RaMgBiH (P3m1)

This crystal was modelled from RaMgAsH (P3m1; itself a constructed crystal) by replacing As by Bi.

We optimised the atoms and lattice with plane-wave r2SCAN in VASP, keeping the symmetry. We then ran r2SCAN+SOC (VASP) on the result. For comparison we relaxed it with PBEsol (VASP) and the machine-learned potential PET-MAD-S 1.6.

Computing times, on virtual CPUs of a shared Intel Xeon server
Method | k-points | One run
r2SCAN (VASP) | 7×7×6 | 1.8 min on 1 CPU
PBEsol (VASP) | 7×7×6 | 83 s on 1 CPU
SCAN+rVV10 (VASP) | 7×7×6 | 3.1 min on 1 CPU
r2SCAN+SOC (VASP) | 7×7×6 | 13 min on 1 CPU
DD-RSH-CAM (VASP) | 4×4×3 | 2.4 min on 2 CPUs
HSE06 (VASP) | 4×4×3 | 2.4 min on 4 CPUs
PET-MAD-S 1.6 | n/a | under 1 s on 1 CPU
One run is the wall time to compute the 4-atom cell from scratch, at fixed geometry with those k-points, plus any analysis of its bands, orbitals and charges, which differs between methods. One run of DD-RSH-CAM (VASP) leaves out the run for its permittivity. Semilocal runs correct the energies, forces and stresses of HSE06 (VASP) for a coarse k-mesh, and a single run's time leaves them out.

The crystal is trigonal (P3m1). Its primitive cell in extended XYZ format, in Å:
4
Lattice="4.8793 0 0 -2.4397 4.2256 0 0 0 5.5229" pbc="T T T"
H 0 2.817 0.568
Mg 0 2.817 2.461
Bi 2.44 1.409 3.051
Ra 0 0 0.051

Ra has 3 H at 2.86 Å.

Property | r2SCAN | PBEsol | r2SCAN+SOC | PET-MAD-S 1.6
Band gap (eV) | 1.87 | 1.37 | 1.34 | n/a
Formation energy (eV/atom) | −0.749 | −0.618 | n/a | −0.707
Volume per atom (Å³) | 28.47 | 27.16 | n/a | 29.42
Bulk modulus (GPa) | 33 | 33 | n/a | 35
Harmonic-mean electron mass (m_e) | 0.224 | 0.231 | n/a | n/a
Harmonic-mean hole mass (m_e) | 0.35 | 0.68 | 0.24 | n/a
Shear modulus (GPa) | 23 | 22 | n/a | 15
Debye temperature from elasticity (K) | 198 | 196 | n/a | 163
Highest TO phonon at Γ (cm⁻¹) | n/a | 999 | n/a | 1047

In r2SCAN the gap is indirect; the valence edge is mainly Bi p; the conduction edge is mainly Bi s, Ra d and Mg s.

At 0 K, PBEsol finds no imaginary vibration at the zone centre.